Relaxed structures: Rb4IrO4

Films of Rb4IrO4 with (010) faces were cut to different thicknesses. Each has the bulk's composition, and bare surfaces. Indices refer to the conventional cell of the ordered crystal (C2/m). The in-plane lattice was held at the bulk's, and all atoms relaxed.

Rb4IrO4 (C2/m), spin-polarized, relaxed in HSE06:
{"group": "C2/m", "cell": {"a": 9.783, "b": 6.54, "c": 6.479, "beta": 107.87}, "sites": [["Ir", "2a", 0, 0, 0], ["O", "8j", 0.1073, 0.2055, 0.1899], ["Rb", "4i", 0.1201, 0.5, 0.8595], ["Rb", "4i", 0.1924, 0, 0.5852]]}

The (010) surface of Rb4IrO4 (C2/m), 6.5 Å film, spin-polarized, relaxed in HSE06:
18
Lattice="6.4262 -0.0095 0 -2.8821 9.3108 0 0 0 18.9341" pbc="T T F"
Rb 0.849 2.972 6.895
Rb 2.695 6.329 6.895
O 3.804 3.978 7.529
O -0.26 5.324 7.529
Rb 3.855 1.511 8.458
Rb -0.311 7.791 8.458
O 1.002 0.92 8.727
O 2.542 8.381 8.727
Ir -1.441 4.655 8.867
Ir 0 0 10.067
O 3.983 3.726 10.207
O -0.439 5.575 10.207
Rb 1.13 3.135 10.476
Rb 2.414 6.166 10.476
O 1.181 0.668 11.406
O 2.363 8.633 11.406
Rb 4.136 1.674 12.039
Rb -0.592 7.628 12.039

The (010) surface of Rb4IrO4 (C2/m), 6.5 Å film, spin-polarized, relaxed in PBEsol:
18
Lattice="6.3689 0 0 -2.8428 9.2128 0 0 0 18.9341" pbc="T T F"
Rb 0.914 2.943 6.921
Rb 2.612 6.27 6.921
O 3.751 3.939 7.498
O -0.225 5.274 7.498
Rb 3.859 1.493 8.461
Rb -0.333 7.72 8.461
O 1.004 0.923 8.75
Ir -1.421 4.606 8.835
O 2.522 8.29 8.75
Ir 0 0 10.1
O 3.944 3.683 10.184
O -0.418 5.529 10.184
Rb 1.089 3.114 10.473
Rb 2.438 6.099 10.473
O 1.196 0.667 11.436
O 2.33 8.545 11.436
Rb 4.033 1.663 12.013
Rb -0.507 7.55 12.013

The (010) surface of Rb4IrO4 (C2/m), 6.5 Å film, spin-polarized, relaxed in r2SCAN:
18
Lattice="6.3899 0.0168 0 -2.8278 9.2766 0 0 0 18.9341" pbc="T T F"
Rb 0.935 2.97 6.901
Rb 2.627 6.324 6.901
O 3.786 3.972 7.483
O -0.224 5.322 7.483
Rb 3.874 1.507 8.456
Rb -0.312 7.786 8.456
O 0.997 0.933 8.758
Ir -1.414 4.638 8.822
O 2.565 8.36 8.758
Ir 0 0 10.112
O 3.979 3.722 10.176
O -0.417 5.572 10.176
Rb 1.102 3.148 10.478
Rb 2.461 6.145 10.478
O 1.19 0.683 11.451
O 2.372 8.61 11.451
Rb 4.041 1.685 12.033
Rb -0.479 7.608 12.033

The (010) surface of Rb4IrO4 (C2/m), 9.7 Å film, spin-polarized, relaxed in HSE06:
27
Lattice="6.4262 -0.0095 0 -2.8821 9.3108 0 0 0 22.1686" pbc="T T F"
O 4.254 3.486 6.614
O -0.71 5.815 6.614
Rb 1.9 2.942 7.611
Rb 1.645 6.359 7.611
Ir -1.441 4.655 7.868
Rb 5.112 1.301 8.031
Rb -1.568 8.001 8.031
O 4.102 3.577 9.244
O -0.558 5.724 9.244
O 0.926 0.966 9.717
O 2.618 8.336 9.717
Ir 0 0 11.084
Rb 3.186 1.81 11.084
Rb -0.126 3.616 11.084
Rb 3.67 5.685 11.084
Rb 0.358 7.491 11.084
O 0.926 0.966 12.451
O 2.618 8.336 12.451
O 4.102 3.577 12.925
O -0.558 5.724 12.925
Rb 5.112 1.301 14.137
Rb -1.568 8.001 14.137
Ir -1.441 4.655 14.301
Rb 1.9 2.942 14.558
Rb 1.645 6.359 14.558
O 4.254 3.486 15.555
O -0.71 5.815 15.555

The (010) surface of Rb4IrO4 (C2/m), 9.7 Å film, spin-polarized, relaxed in PBEsol:
27
Lattice="6.3689 0 0 -2.8428 9.2128 0 0 0 22.1686" pbc="T T F"
O 4.186 3.463 6.661
O -0.66 5.749 6.661
Rb 1.84 2.908 7.708
Rb 1.686 6.305 7.708
Ir -1.421 4.606 7.909
Rb 5.044 1.269 8.128
Rb -1.518 7.943 8.128
O 4.041 3.577 9.286
O -0.515 5.636 9.286
O 0.921 1.018 9.701
O 2.605 8.195 9.701
Ir 0 0 11.084
Rb 3.148 1.767 11.084
Rb -0.122 3.527 11.084
Rb 3.648 5.686 11.084
Rb 0.378 7.446 11.084
O 0.921 1.018 12.468
O 2.605 8.195 12.468
O 4.041 3.577 12.882
O -0.515 5.636 12.882
Rb 5.044 1.269 14.04
Rb -1.518 7.943 14.04
Ir -1.421 4.606 14.26
Rb 1.84 2.908 14.46
Rb 1.686 6.305 14.46
O 4.186 3.463 15.507
O -0.66 5.749 15.507

The (010) surface of Rb4IrO4 (C2/m), 9.7 Å film, spin-polarized, relaxed in r2SCAN:
27
Lattice="6.3899 0.0168 0 -2.8278 9.2766 0 0 0 22.1686" pbc="T T F"
O 4.214 3.505 6.621
O -0.652 5.788 6.621
Rb 1.846 2.955 7.643
Rb 1.716 6.338 7.643
Ir -1.414 4.638 7.884
Rb 5.056 1.312 8.03
Rb -1.494 7.981 8.03
O 4.071 3.591 9.265
O -0.508 5.703 9.265
O 0.925 0.979 9.708
O 2.637 8.314 9.708
Ir 0 0 11.084
Rb 3.198 1.797 11.084
Rb -0.095 3.59 11.084
Rb 3.657 5.703 11.084
Rb 0.364 7.496 11.084
O 0.925 0.979 12.461
O 2.637 8.314 12.461
O 4.071 3.591 12.903
O -0.508 5.703 12.903
Rb 5.056 1.312 14.138
Rb -1.494 7.981 14.138
Ir -1.414 4.638 14.285
Rb 1.846 2.955 14.525
Rb 1.716 6.338 14.525
O 4.214 3.505 15.547
O -0.652 5.788 15.547

The (010) surface of Rb4IrO4 (C2/m), 12.9 Å film, spin-polarized, relaxed in HSE06:
36
Lattice="6.4262 -0.0095 0 -2.8821 9.3108 0 0 0 25.4031" pbc="T T F"
O 4.189 3.542 6.682
O -0.645 5.759 6.682
Rb 1.83 2.962 7.67
Rb 1.714 6.34 7.67
Ir -1.441 4.655 7.942
Rb 5.054 1.299 7.951
Rb -1.51 8.003 7.951
O 4.077 3.599 9.323
O -0.533 5.702 9.323
O 0.941 0.976 9.555
O 2.603 8.325 9.555
Ir 0 0 10.917
Rb 3.21 1.79 11.093
Rb -0.163 3.571 11.125
Rb 3.707 5.73 11.125
Rb 0.334 7.511 11.093
O 0.885 1 12.261
O 2.659 8.301 12.261
O 4.1 3.646 13.142
O -0.556 5.655 13.142
Rb 5.148 1.075 14.278
Rb 1.775 2.856 14.31
Rb 1.769 6.445 14.31
Rb -1.604 8.227 14.278
Ir -1.441 4.655 14.486
O 4.044 3.67 15.848
O -0.5 5.632 15.848
O 0.908 1.047 16.08
O 2.636 8.254 16.08
Ir 0 0 17.461
Rb -0.069 3.347 17.453
Rb 3.613 5.954 17.453
Rb 3.155 1.684 17.733
Rb 0.389 7.617 17.733
O 0.797 1.104 18.721
O 2.747 8.198 18.721

The (010) surface of Rb4IrO4 (C2/m), 12.9 Å film, spin-polarized, relaxed in PBEsol:
36
Lattice="6.3689 0 0 -2.8428 9.2128 0 0 0 25.4031" pbc="T T F"
O 4.134 3.508 6.727
O -0.608 5.704 6.727
Rb 1.791 2.938 7.758
Rb 1.735 6.275 7.758
Ir -1.421 4.606 7.985
Rb 4.998 1.282 8.052
Rb -1.472 7.931 8.052
O 4.029 3.585 9.366
O -0.502 5.628 9.366
O 0.936 1.009 9.578
O 2.59 8.204 9.578
Ir 0 0 10.949
Rb 3.188 1.759 11.126
Rb 0.338 7.453 11.126
Rb -0.164 3.515 11.169
Rb 3.69 5.697 11.169
O 0.889 1.016 12.303
O 2.637 8.196 12.303
O 4.058 3.59 13.1
O -0.532 5.623 13.1
Rb 5.111 1.091 14.234
Rb -1.585 8.122 14.234
Rb 1.76 2.847 14.277
Rb 1.767 6.366 14.277
Ir -1.421 4.606 14.454
O 4.011 3.597 15.825
O -0.485 5.616 15.825
O 0.919 1.022 16.037
O 2.607 8.191 16.037
Ir 0 0 17.418
Rb -0.05 3.325 17.351
Rb 3.576 5.888 17.351
Rb 3.157 1.668 17.645
Rb 0.369 7.544 17.645
O 0.813 1.098 18.676
O 2.713 8.115 18.676

The (010) surface of Rb4IrO4 (C2/m), 12.9 Å film, spin-polarized, relaxed in r2SCAN:
36
Lattice="6.3899 0.0168 0 -2.8278 9.2766 0 0 0 25.4031" pbc="T T F"
O 4.153 3.561 6.688
O -0.591 5.733 6.688
Rb 1.785 2.975 7.69
Rb 1.777 6.318 7.69
Rb 4.998 1.312 7.97
Ir -1.414 4.638 7.958
Rb -1.436 7.981 7.97
O 4.047 3.61 9.344
O -0.485 5.683 9.344
O 0.942 0.991 9.565
O 2.621 8.303 9.565
Ir 0 0 10.934
Rb 3.223 1.784 11.114
Rb -0.13 3.552 11.126
Rb 3.692 5.741 11.126
Rb 0.339 7.51 11.114
O 0.891 1.006 12.288
O 2.672 8.288 12.288
O 4.085 3.65 13.115
O -0.523 5.644 13.115
Rb 5.106 1.103 14.277
Rb 1.753 2.871 14.289
Rb 1.809 6.422 14.289
Rb -1.544 8.191 14.277
Ir -1.414 4.638 14.469
O 4.035 3.664 15.838
O -0.472 5.629 15.838
O 0.929 1.045 16.059
O 2.634 8.249 16.059
Ir 0 0 17.445
Rb -0.022 3.343 17.433
Rb 3.584 5.951 17.433
Rb 3.191 1.68 17.713
Rb 0.371 7.614 17.713
O 0.823 1.094 18.715
O 2.739 8.199 18.715
